Relaxed point defects in K2Sn2O3 (Pmna)

Each is one defect in a periodic cell, named by the atoms that it adds and removes. Nearby atoms may have rearranged, and its site needn't be the most stable one. Unless it was free, the lattice is the bulk crystal's, which may come from another functional.

O in place of one Sn atom (K16O25Sn15, charge -4), loosely relaxed in r2SCAN+rVV10:
56
Lattice="0 0 11.6159 -5.9699 -8.2894 5.8079 5.9699 -8.2894 5.8079" pbc="T T T"
O -1.432 -2.388 4.34
O 1.594 -2.307 4.529
Sn -0.005 -1.969 5.749
K 3.586 -7.846 5.945
Sn -0.027 -6.278 5.879
K -3.023 -4.209 5.888
K -3.275 -8.053 5.959
O 1.516 -6.115 7.169
O -1.393 -6.06 7.381
K 0.008 -4.129 8.636
K -0.056 -8.342 8.668
K 0.031 -12.546 8.805
Sn -3.028 -10.33 8.817
Sn 3.016 -10.349 8.816
O -2.96 -8.29 8.829
O 2.964 -8.335 8.811
Sn -2.92 -6.198 8.789
Sn 2.718 -6.266 8.865
O -1.408 -10.554 10.044
O -1.319 -14.324 10.094
O 1.541 -2.463 10.11
O -1.48 -2.36 10.105
O 1.55 -10.602 10.241
Sn -0.021 -10.335 11.53
O -0.086 -8.316 11.534
K -3.02 -8.276 11.645
Sn -0.101 -6.23 11.573
Sn 0.031 -2.336 11.55
K -2.667 -12.645 11.681
K 2.941 -8.182 11.747
K 2.99 -4.185 11.68
O 0.132 -0.407 11.806
O 1.428 -6.113 12.82
O 1.674 -14.204 13.229
O -1.496 -6.123 13.152
O -1.651 -14.128 13.655
K 0.002 -16.137 14.263
K 0.086 -12.451 14.404
K 0.105 -8.147 14.473
Sn -3.01 -6.22 14.487
K 0.13 -4.262 14.533
Sn -2.971 -10.298 14.58
Sn 2.98 -10.264 14.608
O 2.984 -8.236 14.603
Sn 3.098 -6.128 14.623
O -3.051 -8.248 14.716
O -1.463 -10.614 15.919
O 1.496 -10.547 15.995
O -0.011 -16.518 17.219
Sn -0.026 -10.334 17.339
O -0.15 -8.31 17.397
Sn -0.015 -14.49 17.471
K 2.977 -12.404 17.451
O -1.552 -14.351 18.777
O 1.51 -14.389 18.854
K -0.052 -16.415 20.731

O in place of one Sn atom (K16O25Sn15, charge -1, atomic moments summing to 0.8 μB), loosely relaxed in r2SCAN+rVV10:
56
Lattice="0 0 11.6159 -5.9699 -8.2894 5.8079 5.9699 -8.2894 5.8079" pbc="T T T"
K -0.019 -4.151 2.91
O -1.494 -2.26 4.348
O 1.542 -2.318 4.462
Sn -0.022 -2.061 5.747
Sn -0.041 -6.304 5.821
K -2.966 -4.149 5.817
K 3.217 -8.063 5.874
O -0.004 -0.038 5.956
O -1.488 -6.193 7.25
O 1.422 -6.037 7.185
K 0.041 -8.396 8.614
K -0.015 -4.185 8.593
O -3.139 -8.306 8.657
O 2.907 -8.305 8.719
Sn 2.761 -6.244 8.747
K -0.006 -12.5 8.774
Sn -3.075 -10.343 8.773
Sn 3.013 -10.322 8.76
Sn -2.724 -6.329 8.836
O -1.476 -10.513 10.047
O -1.575 -2.519 10.001
O 1.485 -10.582 10.119
O 1.466 -2.434 10.053
Sn -0.089 -2.291 11.422
Sn -0.017 -10.295 11.475
O 0.005 -8.254 11.492
O -0.119 -0.345 11.529
K -3.043 -8.343 11.644
K 2.99 -8.312 11.599
Sn -0.004 -6.217 11.647
K -2.879 -12.513 11.662
O 1.401 -14.373 12.236
O -1.514 -6.111 13.029
O 1.462 -6.081 13.073
O -1.703 -14.12 13.389
O 1.685 -13.808 13.539
K 0.015 -16.024 13.959
K -0.179 -12.335 14.42
Sn -3.001 -6.241 14.422
Sn 2.96 -6.244 14.443
Sn 2.91 -10.335 14.514
O -3.097 -8.275 14.539
K -0.021 -8.296 14.481
Sn -3.01 -10.325 14.555
O 2.99 -8.278 14.585
K 5.928 -8.269 14.66
O 1.421 -10.608 15.883
O -1.56 -10.485 15.987
Sn -0.009 -10.342 17.312
O 0.106 -8.321 17.345
K -2.987 -12.419 17.425
K 2.896 -12.437 17.402
K -3.273 -8.298 17.401
Sn -0.024 -14.587 17.478
O -1.503 -14.321 18.884
O 1.454 -14.3 18.874

O in place of one Sn atom (K16O25Sn15, charge -3, atomic moments summing to 0.7 μB), loosely relaxed in r2SCAN+rVV10:
56
Lattice="0 0 11.6159 -5.9699 -8.2894 5.8079 5.9699 -8.2894 5.8079" pbc="T T T"
K 0.061 -4.192 2.974
O -1.468 -2.344 4.417
O 1.577 -2.345 4.504
Sn 0.023 -1.974 5.776
K 3.528 -7.862 5.929
Sn 0.004 -6.287 5.88
K -3.032 -4.224 5.898
K -3.251 -8.046 5.963
O 1.509 -6.113 7.212
O -1.397 -6.064 7.337
K -0.023 -8.337 8.681
K 0.017 -4.151 8.665
K -0.022 -12.523 8.812
Sn 3.026 -10.368 8.819
Sn -3.004 -10.338 8.837
O 2.968 -8.353 8.782
O -2.967 -8.308 8.807
Sn -2.862 -6.218 8.802
Sn 2.764 -6.276 8.863
O -1.533 -14.28 10.021
O -1.421 -10.507 10.126
O 1.531 -2.447 10.109
O -1.482 -2.339 10.111
O 1.531 -10.593 10.223
O -5.918 -8.234 11.42
Sn 0.01 -10.303 11.562
K -2.988 -8.29 11.649
O 0.015 -8.265 11.567
K 2.999 -8.303 11.639
Sn 0.031 -2.27 11.554
K -2.733 -12.62 11.688
Sn -0.038 -6.208 11.674
O 0.122 -0.328 11.723
O 1.465 -6.035 13.039
O -1.493 -6.124 13.154
O 1.688 -14.179 13.305
O -1.64 -14.142 13.598
K 0.025 -16.135 14.218
K 0.062 -12.455 14.417
Sn 3.052 -6.254 14.42
K 0.036 -8.259 14.536
O 2.943 -8.29 14.486
Sn -3.01 -6.22 14.501
Sn -2.975 -10.3 14.583
Sn 2.977 -10.327 14.6
O -3.048 -8.247 14.697
O -1.462 -10.589 15.929
O 1.499 -10.546 15.995
Sn -0.015 -10.34 17.35
Sn 0.031 -14.501 17.442
K -2.967 -12.425 17.444
O -0.116 -8.318 17.41
K 2.99 -12.393 17.468
O -1.573 -14.387 18.687
O 1.477 -14.366 18.903
K -0.044 -16.411 20.693

K in place of one O atom (K17O23Sn16, charge +1), loosely relaxed in r2SCAN+rVV10:
56
Lattice="0 0 11.6159 -5.9699 -8.2894 5.8079 5.9699 -8.2894 5.8079" pbc="T T T"
K 0.026 -4.257 3.022
K 0.02 -0.073 2.995
O -1.483 -2.247 4.336
O 1.49 -2.243 4.337
Sn 0.003 -2.033 5.72
K -2.883 -8.28 5.808
O -0.095 -8.284 5.828
K 2.657 -8.293 5.847
K -2.886 -4.054 5.821
K 2.863 -4.083 5.808
Sn -0.044 -6.243 5.891
O 4.471 -6.212 6.977
O 1.474 -6.077 7.265
O -1.531 -6.017 7.272
Sn -3.116 -6.261 8.541
Sn 3.086 -6.263 8.522
O 3.075 -8.3 8.631
K -0.02 -4.188 8.613
O -3.027 -8.289 8.683
Sn -2.98 -10.339 8.762
Sn 2.991 -10.348 8.759
K -0.019 -8.275 8.761
O -1.5 -10.538 10.167
O 1.512 -10.504 10.175
O -1.499 -2.284 10.383
O 1.416 -2.013 10.373
O -5.959 -8.276 11.53
Sn 0.013 -13.663 11.641
Sn 0.002 -10.353 11.557
K -2.911 -8.282 11.597
O -0.019 -8.285 11.598
K 2.937 -8.289 11.59
Sn 0.032 -2.917 11.621
Sn 0.027 -6.22 11.677
O 1.435 -14.567 12.826
O 1.529 -6.176 13.079
O -1.487 -6.04 13.053
K -5.903 -8.211 14.236
Sn -2.992 -6.221 14.434
K -0.044 -8.28 14.475
Sn 3.045 -6.227 14.464
K -0.004 -12.324 14.608
O -3.032 -8.27 14.556
Sn -3.117 -10.303 14.68
Sn 3.08 -10.282 14.685
O 3.274 -8.247 14.768
O -1.541 -10.535 15.965
O 1.468 -10.439 15.952
K 5.688 -8.288 17.23
Sn -0.044 -10.322 17.343
Sn 0.009 -14.526 17.434
K -2.878 -12.527 17.399
K 2.866 -12.489 17.4
O -1.474 -14.365 18.83
O 1.496 -14.36 18.831
K 0.014 -12.341 20.192

K in place of one O atom (K17O23Sn16, charge +3), loosely relaxed in r2SCAN+rVV10:
56
Lattice="0 0 11.6159 -5.9699 -8.2894 5.8079 5.9699 -8.2894 5.8079" pbc="T T T"
K 0.045 -4.301 3.061
O 1.499 -2.253 4.236
O -1.454 -2.25 4.243
Sn 0.027 -2.012 5.615
K -2.951 -8.237 5.833
K 2.834 -4.069 5.763
K -2.823 -4 5.813
O -0.196 -8.275 5.869
K 2.487 -8.263 5.922
Sn -0.082 -6.235 5.9
O 1.463 -6.08 7.266
O -1.533 -5.965 7.298
Sn 3.079 -6.232 8.515
K 0.007 -4.135 8.521
O 3.134 -8.266 8.593
Sn -3.03 -6.213 8.649
Sn -2.966 -10.301 8.692
Sn 3.013 -10.316 8.703
K -5.92 -8.282 8.719
O -3.048 -8.247 8.658
K -0.034 -8.224 8.73
O -1.495 -10.529 10.112
O 1.548 -10.461 10.142
O -1.5 -2.462 10.42
O 1.376 -2.128 10.358
Sn 0.009 -10.341 11.441
O -5.93 -8.254 11.418
K 3.026 -8.302 11.535
K -2.959 -8.3 11.587
O -0.049 -8.309 11.595
Sn 0.049 -3.01 11.579
Sn 0.067 -13.635 11.737
Sn 0.059 -6.289 11.809
O -1.486 -14.406 12.752
O 1.442 -14.303 13.006
O -1.486 -6.086 13.093
O 1.548 -6.321 13.18
K -5.822 -8.313 14.079
Sn 3.112 -6.262 14.511
Sn -3.005 -6.248 14.468
O -3.068 -8.295 14.611
K -0.104 -8.33 14.552
K 0.031 -12.313 14.706
Sn -3.093 -10.329 14.683
Sn 3.063 -10.253 14.734
O 3.47 -8.252 14.976
O -1.555 -10.553 15.99
O 1.452 -10.364 15.987
K 5.33 -8.3 16.928
Sn 0.029 -14.514 17.424
K -2.822 -12.567 17.433
Sn -0.085 -10.308 17.385
K 2.801 -12.496 17.466
O -1.454 -14.445 18.836
O 1.49 -14.409 18.862
K 0.031 -12.364 20.17

K in place of one O atom (K17O23Sn16, charge -1), loosely relaxed in r2SCAN+rVV10:
56
Lattice="0 0 11.6159 -5.9699 -8.2894 5.8079 5.9699 -8.2894 5.8079" pbc="T T T"
K 0.019 -0.046 2.829
O -1.502 -2.266 4.341
O 1.52 -2.301 4.329
Sn 0.02 -1.999 5.668
K -3.044 -8.201 5.827
K 2.951 -4.118 5.804
O -0.188 -8.279 5.89
Sn -0.086 -6.23 5.904
K 2.507 -8.327 5.959
O 4.432 -6.452 6.92
O -4.527 -6.329 7.238
O 1.47 -6.068 7.251
O -1.552 -5.943 7.287
Sn 3.098 -6.271 8.506
Sn -3.054 -6.25 8.661
K 0.009 -4.161 8.708
Sn -2.943 -10.327 8.764
Sn 2.95 -10.339 8.79
O -2.897 -8.281 8.77
K -0.015 -8.291 8.821
O 2.92 -8.283 8.767
O -1.486 -10.576 10.192
O 1.509 -10.538 10.256
O -1.502 -2.439 10.311
O -5.892 -8.236 11.397
K 3.035 -12.354 11.645
K -2.854 -8.262 11.59
O -0.042 -8.277 11.597
K 2.913 -8.309 11.598
Sn 0.078 -6.204 11.599
Sn 0.073 -13.786 11.717
Sn -0.02 -10.338 11.658
Sn 0.145 -2.748 11.684
O -1.444 -5.979 13.007
O 1.56 -6.26 13.089
K -5.773 -8.196 14.096
O -2.895 -8.264 14.414
Sn -2.938 -6.212 14.412
K -0.034 -8.245 14.452
Sn 3.086 -6.251 14.454
K 0.005 -12.286 14.606
K 0.055 -4.244 14.579
Sn -3.116 -10.273 14.676
Sn 3.043 -10.306 14.705
O 3.325 -8.268 14.82
O -1.599 -10.543 16.027
O 1.449 -10.394 16.024
O -4.614 -10.021 16.078
K 5.239 -8.3 16.778
Sn 0.05 -14.485 17.38
K -2.876 -12.58 17.394
K 2.943 -12.451 17.446
Sn -0.105 -10.323 17.395
O -1.452 -14.439 18.78
O 1.548 -14.364 18.778
K 0.037 -12.404 20.305

K in place of one O atom (K17O23Sn16, charge +2, atomic moments summing to 0.6 μB), loosely relaxed in r2SCAN+rVV10:
56
Lattice="0 0 11.6159 -5.9699 -8.2894 5.8079 5.9699 -8.2894 5.8079" pbc="T T T"
K 0.045 -4.284 3.026
O -1.469 -2.255 4.276
O 1.501 -2.258 4.271
Sn 0.02 -2.014 5.64
K -2.964 -8.238 5.824
K 2.845 -4.08 5.773
K -2.846 -4.015 5.825
O -0.189 -8.273 5.864
K 2.498 -8.271 5.924
Sn -0.08 -6.233 5.904
O 1.463 -6.078 7.268
O -1.541 -5.966 7.291
Sn 3.081 -6.239 8.517
O 3.084 -8.274 8.631
Sn -3.04 -6.227 8.643
K 0 -4.157 8.593
Sn -2.972 -10.318 8.711
Sn 2.999 -10.329 8.728
K -5.931 -8.31 8.716
O -3.03 -8.264 8.666
K -0.028 -8.246 8.756
O -1.495 -10.552 10.12
O 1.531 -10.497 10.158
O 1.392 -2.01 10.337
O -1.49 -2.452 10.351
O -5.929 -8.259 11.438
Sn -0.002 -10.375 11.487
K -2.931 -8.294 11.588
O -0.045 -8.343 11.626
K 2.995 -8.302 11.55
Sn 0.065 -2.89 11.612
Sn 0.057 -13.669 11.716
Sn 0.065 -6.289 11.749
O -1.503 -14.465 12.752
O 1.434 -14.355 13.008
O -1.472 -6.057 13.067
O 1.544 -6.316 13.161
K -5.814 -8.28 14.112
Sn -2.981 -6.232 14.444
K -0.084 -8.311 14.523
Sn 3.099 -6.252 14.494
O -3.017 -8.28 14.559
K 0.038 -12.309 14.675
Sn -3.097 -10.313 14.679
Sn 3.063 -10.251 14.72
O 3.441 -8.242 14.953
O -1.553 -10.557 15.983
O 1.46 -10.376 15.996
K 5.335 -8.289 16.946
Sn 0.032 -14.519 17.42
K -2.849 -12.563 17.418
K 2.851 -12.482 17.448
Sn -0.086 -10.307 17.374
O -1.456 -14.429 18.825
O 1.501 -14.389 18.846
K 0.029 -12.367 20.18

K in place of one Sn atom (K17O24Sn15, charge -1), loosely relaxed in r2SCAN+rVV10:
56
Lattice="0 0 11.6159 -5.9699 -8.2894 5.8079 5.9699 -8.2894 5.8079" pbc="T T T"
K 0 -4.131 2.904
O -1.507 -2.288 4.389
O 1.506 -2.285 4.392
Sn -0.002 -2.032 5.74
K -3.127 -8.207 5.882
K 3.116 -8.215 5.878
Sn 0.001 -6.259 5.865
K -2.924 -4.164 5.889
K 2.924 -4.16 5.894
O -1.444 -6.08 7.271
O 1.455 -6.08 7.262
O -2.953 -8.323 8.748
K 0 -8.269 8.68
O 2.96 -8.323 8.745
Sn -2.896 -6.241 8.733
Sn 2.896 -6.241 8.736
K 0.004 -4.201 8.711
K -0.002 -0.116 8.715
Sn -3 -10.344 8.795
Sn 3 -10.346 8.789
O -1.503 -2.379 10.082
O 1.505 -2.374 10.087
O -1.482 -10.634 10.165
O 1.487 -10.619 10.166
K -0.002 -14.21 11.348
Sn -0.002 -2.107 11.493
O -0.002 -0.132 11.457
Sn 0.001 -10.351 11.553
K -2.99 -8.299 11.619
O -0.006 -8.308 11.595
K 2.99 -8.3 11.617
K -2.962 -4.136 11.622
K 2.963 -4.139 11.617
Sn -0.001 -6.253 11.723
O -1.491 -6.093 13.137
O 1.49 -6.09 13.136
O -1.639 -14.21 13.234
O 1.642 -14.218 13.227
K 0 -16.299 14.206
K 0 -12.495 14.477
K -0.002 -8.3 14.524
Sn -3.013 -6.25 14.483
Sn 3.013 -6.256 14.477
Sn -2.97 -10.335 14.564
Sn 2.966 -10.338 14.566
O -3.028 -8.282 14.569
O 3.028 -8.287 14.563
O -1.492 -10.554 15.955
O 1.494 -10.548 15.965
Sn -0.004 -10.321 17.329
O -0.001 -16.572 17.416
O -0.003 -8.294 17.37
Sn 0.002 -14.541 17.479
O -1.472 -14.325 18.895
O 1.476 -14.324 18.895
K 0.004 -12.346 20.2

Sn in place of one O atom (K16O23Sn17, charge +2), loosely relaxed in r2SCAN+rVV10:
56
Lattice="0 0 11.6159 -5.9699 -8.2894 5.8079 5.9699 -8.2894 5.8079" pbc="T T T"
O -1.305 -2.173 4.146
K -2.485 -4.005 5.623
Sn 0.101 -2.042 5.633
K -3.035 -8.227 5.803
O -5.848 -8.378 5.942
O 0.015 -8.242 5.945
Sn 0.054 -6.223 5.899
O 1.637 -6 7.204
O -1.463 -5.963 7.302
K -0.037 -0.296 8.515
O 3.106 -8.216 8.622
Sn 3.111 -6.197 8.583
Sn 3.058 -10.273 8.722
Sn -2.894 -10.245 8.72
K -5.884 -8.287 8.715
K 0.108 -8.271 8.748
K 0.059 -4.132 8.705
O -2.94 -8.177 8.751
Sn -2.786 -6.162 8.827
O -1.371 -10.581 10.074
O -4.327 -10.491 10.138
O 1.413 -2.317 10.111
O -1.555 -2.227 10.195
O 1.695 -10.462 10.262
Sn -0.712 -14.99 11.005
Sn 0.083 -10.5 11.474
Sn -0.025 -2.132 11.55
K -2.984 -12.375 11.552
O -5.907 -8.314 11.606
K 3.018 -8.304 11.613
K -2.986 -8.339 11.681
Sn -0.073 -6.474 11.685
K 2.934 -4.176 11.694
O -0.033 -8.546 11.88
Sn 0.816 -13.296 12.546
O 1.497 -6.118 12.9
O -1.141 -14.168 12.994
O -1.471 -6.131 13.112
O 2.862 -8.4 14.441
Sn 2.879 -6.357 14.43
K 0.091 -4.209 14.45
O -3.131 -8.305 14.535
Sn -2.998 -6.276 14.477
Sn 2.882 -10.43 14.637
K -0.055 -8.328 14.62
Sn -2.986 -10.317 14.665
K -0.337 -12.296 15.13
O 1.391 -10.532 16.07
O -1.638 -10.354 16.216
K 2.736 -8.532 17.401
K 2.968 -12.44 17.513
Sn -0.075 -10.266 17.526
Sn -0.02 -14.578 17.561
O 1.511 -14.336 18.879
O -1.499 -14.421 18.972
K 0.071 -12.479 20.294

Sn in place of one O atom (K16O23Sn17, charge +4), loosely relaxed in r2SCAN+rVV10:
56
Lattice="0 0 11.6159 -5.9699 -8.2894 5.8079 5.9699 -8.2894 5.8079" pbc="T T T"
K -0.06 -4.318 3.179
O -1.502 -2.281 4.228
O 1.471 -2.237 4.238
Sn -0.024 -1.963 5.581
K 2.991 -8.164 5.834
K -2.866 -4.028 5.826
O 0.213 -8.255 5.904
Sn 0.13 -6.207 5.942
K -2.471 -8.097 6.022
O -1.387 -6.015 7.332
O 1.596 -5.918 7.311
K 0.05 -4.09 8.538
K -5.953 -8.267 8.629
O 3.041 -8.256 8.642
Sn -3.009 -10.254 8.69
Sn 2.984 -10.3 8.677
O -3.04 -8.205 8.687
K 0.071 -8.208 8.72
Sn -2.933 -6.173 8.674
Sn 3.083 -6.221 8.657
O -1.536 -10.487 10.106
O 1.497 -10.527 10.073
O -1.12 -1.793 10.335
O 1.452 -2.5 10.529
O 5.894 -8.199 11.305
Sn -0.004 -10.3 11.411
K -3.085 -8.346 11.505
K 2.918 -8.273 11.515
O 0.071 -8.229 11.483
K -3.015 -12.329 11.585
Sn 0.083 -14.171 11.714
Sn -0.196 -3.112 11.783
Sn -0.211 -6.299 11.907
O -1.399 -14.337 13.03
O 1.581 -14.191 13.026
O 4.39 -6.097 12.954
O 1.389 -5.931 13.072
O -1.653 -6.575 13.309
K 5.615 -8.225 13.909
O 2.922 -8.287 14.448
Sn 2.946 -6.225 14.409
K 0.059 -12.297 14.559
K 0.133 -8.355 14.58
Sn -3.246 -6.322 14.579
Sn -3.05 -10.313 14.749
Sn 3.121 -10.282 14.722
O -3.903 -8.402 15.183
O -1.453 -10.249 15.958
O 1.627 -10.513 16.068
Sn -5.328 -8.85 16.689
Sn -0.058 -14.477 17.377
Sn 0.075 -10.273 17.404
K 2.666 -12.596 17.501
K -2.798 -12.458 17.476
O 1.375 -14.499 18.892
K -0.093 -12.391 20.242

Sn in place of one O atom (K16O23Sn17, charge -2), loosely relaxed in r2SCAN+rVV10:
56
Lattice="0 0 11.6159 -5.9699 -8.2894 5.8079 5.9699 -8.2894 5.8079" pbc="T T T"
K -0.032 -0.414 2.815
O -1.419 -2.346 4.371
O 0.25 -8.239 5.812
K -3.002 -8.125 5.797
K -2.945 -4.171 5.847
K 2.918 -4.074 5.847
Sn 0.045 -1.925 5.754
Sn 0.269 -6.22 5.906
O 4.125 -6.189 6.748
O -1.424 -6.022 6.952
O 1.436 -6.046 7.589
O -2.323 -8.664 8.306
Sn 3.214 -6.336 8.558
K 0.355 -8.441 8.722
O 3.113 -8.396 8.666
K -0.067 -4.117 8.663
Sn -2.825 -10.529 8.811
Sn 3.049 -10.442 8.791
Sn -2.209 -6.631 8.8
O -1.641 -2.345 10.138
O 1.35 -2.304 10.054
O 1.547 -10.559 10.174
O -4.398 -10.354 10.176
O -1.426 -10.69 10.309
O 0.083 -8.251 11.55
O 5.856 -8.187 11.508
Sn -0.103 -2.131 11.481
O -0.073 -0.112 11.546
Sn 0.099 -10.299 11.617
K -2.995 -8.245 11.617
Sn 0.056 -6.192 11.642
K 2.902 -4.162 11.636
Sn -0.007 -14.594 11.652
K 3.001 -8.214 11.66
O -1.551 -6.1 12.932
O 4.378 -6.097 13.085
O 1.413 -6.078 13.235
Sn 1.314 -14.109 14.124
Sn -3.035 -6.107 14.343
Sn 2.851 -10.359 14.506
K 0.022 -8.168 14.53
K 5.845 -8.188 14.48
K 0.032 -4.173 14.526
K -0.567 -11.935 14.619
Sn -3.095 -10.138 14.63
O 2.937 -8.291 14.572
O -3.219 -8.131 14.566
Sn 2.983 -6.235 14.557
O 1.319 -10.466 15.884
O -1.708 -10.201 16.179
K 2.839 -12.557 17.152
K 3.035 -8.434 17.337
Sn -0.123 -14.395 17.393
Sn -0.041 -10.241 17.407
O 1.45 -14.29 18.765
K 0.002 -12.488 20.343

Sn in place of one O atom (K16O23Sn17, charge +3, atomic moments summing to 0.6 μB), loosely relaxed in r2SCAN+rVV10:
56
Lattice="0 0 11.6159 -5.9699 -8.2894 5.8079 5.9699 -8.2894 5.8079" pbc="T T T"
K -0.065 -4.342 3.139
O -1.492 -2.294 4.238
O 1.488 -2.26 4.257
Sn -0.013 -1.977 5.591
K 2.977 -8.136 5.831
K -2.86 -4.041 5.835
O 0.204 -8.255 5.902
Sn 0.12 -6.203 5.95
K -2.474 -8.133 6.037
O -1.394 -6.028 7.339
O 1.589 -5.926 7.323
K -5.928 -8.258 8.625
O 3.035 -8.26 8.648
K 0.041 -4.137 8.64
Sn -2.983 -10.282 8.713
Sn 3.003 -10.305 8.675
O -3.01 -8.226 8.716
Sn -2.949 -6.188 8.673
Sn 3.101 -6.225 8.65
K 0.075 -8.23 8.761
O 1.51 -10.554 10.052
O -1.516 -10.508 10.135
O 1.399 -2.421 10.431
O 5.902 -8.208 11.305
Sn 0.031 -10.368 11.442
K -3.05 -8.36 11.529
K 2.914 -8.28 11.517
K -3.014 -12.335 11.603
O 0.109 -8.331 11.57
Sn 0.08 -14.12 11.683
Sn -0.19 -6.344 11.833
Sn -0.273 -2.91 11.826
O 4.379 -6.085 12.925
O -1.405 -14.367 13.001
O 1.578 -14.23 13.01
O 1.375 -5.97 13.079
O -1.639 -6.572 13.287
K 5.639 -8.208 13.91
O 2.905 -8.286 14.408
Sn 2.936 -6.226 14.389
K 0.047 -12.307 14.556
K 0.117 -8.356 14.554
Sn -3.219 -6.31 14.558
Sn -3.071 -10.273 14.749
Sn 3.14 -10.265 14.731
O -3.825 -8.344 15.181
O -1.467 -10.292 15.981
O 1.624 -10.518 16.053
O 4.79 -9.92 16.166
Sn -5.356 -8.748 16.713
Sn -0.059 -14.477 17.361
K -2.897 -12.454 17.449
Sn 0.08 -10.28 17.397
K 2.701 -12.636 17.479
O 1.37 -14.489 18.88
K -0.089 -12.395 20.222

Sn in place of one O atom (K16O23Sn17, charge +1, atomic moments summing to 0.6 μB), loosely relaxed in r2SCAN+rVV10:
56
Lattice="0 0 11.6159 -5.9699 -8.2894 5.8079 5.9699 -8.2894 5.8079" pbc="T T T"
O 0.037 -0.232 0.175
O -1.306 -2.163 4.16
K -2.526 -3.958 5.656
Sn 0.095 -2.016 5.657
K -3.078 -8.292 5.824
O 0.009 -8.25 5.929
Sn 0.044 -6.229 5.892
O 1.661 -6.013 7.17
O -1.464 -5.969 7.291
K -0.062 -0.273 8.506
O 3.075 -8.236 8.639
Sn 3.116 -6.223 8.58
K -5.879 -8.336 8.708
O -2.884 -8.266 8.738
K 0.04 -4.148 8.665
K 0.082 -12.472 8.769
Sn -2.871 -10.319 8.762
Sn 3.025 -10.285 8.759
K 0.08 -8.283 8.797
Sn -2.793 -6.236 8.836
O -1.355 -10.594 10.118
O -1.583 -2.267 10.134
O 1.397 -2.325 10.095
O -4.324 -10.523 10.184
O 1.663 -10.443 10.289
Sn -0.651 -15.062 11.059
Sn -0.074 -2.245 11.513
K -2.905 -12.384 11.58
Sn 0.068 -10.333 11.584
O -5.88 -8.276 11.577
O -0.038 -8.292 11.611
K 2.97 -8.245 11.609
K -2.942 -8.308 11.665
Sn -0.054 -6.252 11.672
K 2.949 -4.177 11.677
Sn 0.998 -13.642 12.677
O 1.501 -6.064 12.973
O -1.11 -14.307 13.054
O -1.469 -6.077 13.139
O 2.857 -8.374 14.444
O -3.128 -8.283 14.531
K -0.054 -8.264 14.532
Sn 2.912 -6.326 14.459
Sn -3.006 -6.246 14.485
K 0.1 -4.188 14.496
Sn 2.845 -10.41 14.594
Sn -3.012 -10.303 14.642
K -0.331 -12.216 14.958
O 1.382 -10.521 16.058
O -1.651 -10.362 16.187
K 2.738 -8.537 17.402
Sn -0.012 -14.534 17.542
K 2.942 -12.445 17.481
Sn -0.089 -10.274 17.502
O 1.505 -14.309 18.881
O -1.494 -14.412 18.954

Sn in place of one O atom (K16O23Sn17, charge -1, atomic moments summing to 0.6 μB), loosely relaxed in r2SCAN+rVV10:
56
Lattice="0 0 11.6159 -5.9699 -8.2894 5.8079 5.9699 -8.2894 5.8079" pbc="T T T"
K 0.034 -0.234 2.874
O -1.383 -2.287 4.32
Sn 0.07 -1.983 5.741
K -3.043 -8.164 5.784
K -2.836 -4.099 5.756
Sn 0.137 -6.233 5.898
K 2.903 -4.119 5.851
O -1.515 -6.076 7.04
O 4.235 -6.039 7.024
O 1.388 -6.075 7.513
O -2.435 -8.723 8.28
O 3.099 -8.378 8.648
Sn 3.085 -10.424 8.748
K 0.343 -8.574 8.673
Sn 3.053 -6.331 8.655
K -0.111 -4.119 8.699
Sn -2.827 -10.61 8.82
Sn -2.168 -6.779 8.897
O 1.576 -10.594 10.134
O 1.282 -2.228 10.069
O -4.39 -10.385 10.163
O -1.417 -10.684 10.312
O 0.138 -8.291 11.541
Sn -0.139 -2.06 11.528
Sn 0.141 -10.341 11.6
K 3.028 -8.253 11.647
Sn 0.068 -6.238 11.616
K 2.874 -4.154 11.622
Sn -0.035 -14.529 11.689
K -2.945 -8.348 11.681
O -1.531 -6.142 12.924
O 1.449 -6.056 13.175
Sn 1.547 -13.854 14.024
Sn -2.999 -6.126 14.348
Sn 2.864 -10.336 14.502
K 0.032 -8.186 14.493
K 5.847 -8.206 14.514
Sn 2.998 -6.219 14.504
K 0.035 -4.176 14.49
K -0.683 -12.041 14.567
Sn -3.15 -10.152 14.635
O 2.963 -8.264 14.551
O -3.214 -8.143 14.557
O 1.259 -10.447 15.779
O 4.286 -10.579 16.009
O -1.751 -10.279 16.162
K 2.854 -12.523 17.196
Sn -0.049 -10.257 17.334
O -0.021 -16.529 17.379
Sn -0.061 -14.475 17.421
K 3.01 -8.31 17.355
O 5.861 -8.317 17.425
O 0.175 -8.248 17.387
O -1.556 -14.349 18.833
O 1.454 -14.251 18.8
K 0.024 -12.485 20.339

Sn in place of one K atom (K15O24Sn17, charge +1), loosely relaxed in r2SCAN+rVV10:
56
Lattice="0 0 11.6159 -5.9699 -8.2894 5.8079 5.9699 -8.2894 5.8079" pbc="T T T"
K 0.009 -4.135 2.911
O -1.455 -2.173 4.311
O 1.503 -2.231 4.376
Sn -0.016 -2.061 5.747
Sn 0.053 -6.256 5.832
K 2.984 -4.141 5.817
O -5.904 -8.278 5.858
O -0.073 -8.279 5.862
Sn -2.984 -4.508 5.995
O -1.625 -5.842 7.109
O 1.453 -6.05 7.293
O 2.983 -8.334 8.612
Sn 2.984 -6.301 8.65
K -0.013 -12.425 8.72
O -2.985 -8.263 8.665
Sn -2.985 -6.261 8.702
K 0.033 -4.135 8.732
K 0.005 -0.035 8.721
Sn 2.98 -10.383 8.786
Sn -2.986 -10.335 8.794
K 0.048 -8.347 8.756
K 5.921 -8.346 8.755
O 1.448 -10.459 10.122
O -1.507 -10.526 10.186
O 1.493 -2.259 10.19
O -1.488 -2.244 10.166
Sn -0.054 -14.544 11.641
Sn 0.01 -10.349 11.559
K 2.983 -8.346 11.576
K 2.983 -4.176 11.638
Sn 0.002 -2.045 11.566
O -5.946 -8.311 11.676
K -2.986 -8.332 11.667
O -0.028 -8.309 11.677
Sn -0.019 -6.275 11.726
K -2.987 -4.154 11.663
O 1.626 -14.131 12.917
O -1.451 -14.341 13.103
O 1.492 -6.055 13.086
O -1.496 -6.04 13.138
O 2.986 -8.397 14.394
Sn 2.987 -6.346 14.447
K -0.035 -12.426 14.543
K -0.007 -8.323 14.529
Sn -2.985 -6.264 14.511
Sn 2.981 -10.418 14.591
Sn -2.988 -10.338 14.612
O -2.986 -8.294 14.577
O -1.498 -10.552 15.997
O 1.484 -10.527 15.977
Sn -0.009 -10.334 17.376
K -2.99 -8.362 17.423
K 2.981 -8.361 17.398
Sn 0.022 -14.565 17.532
O -1.493 -14.347 18.886
O 1.492 -14.326 18.951
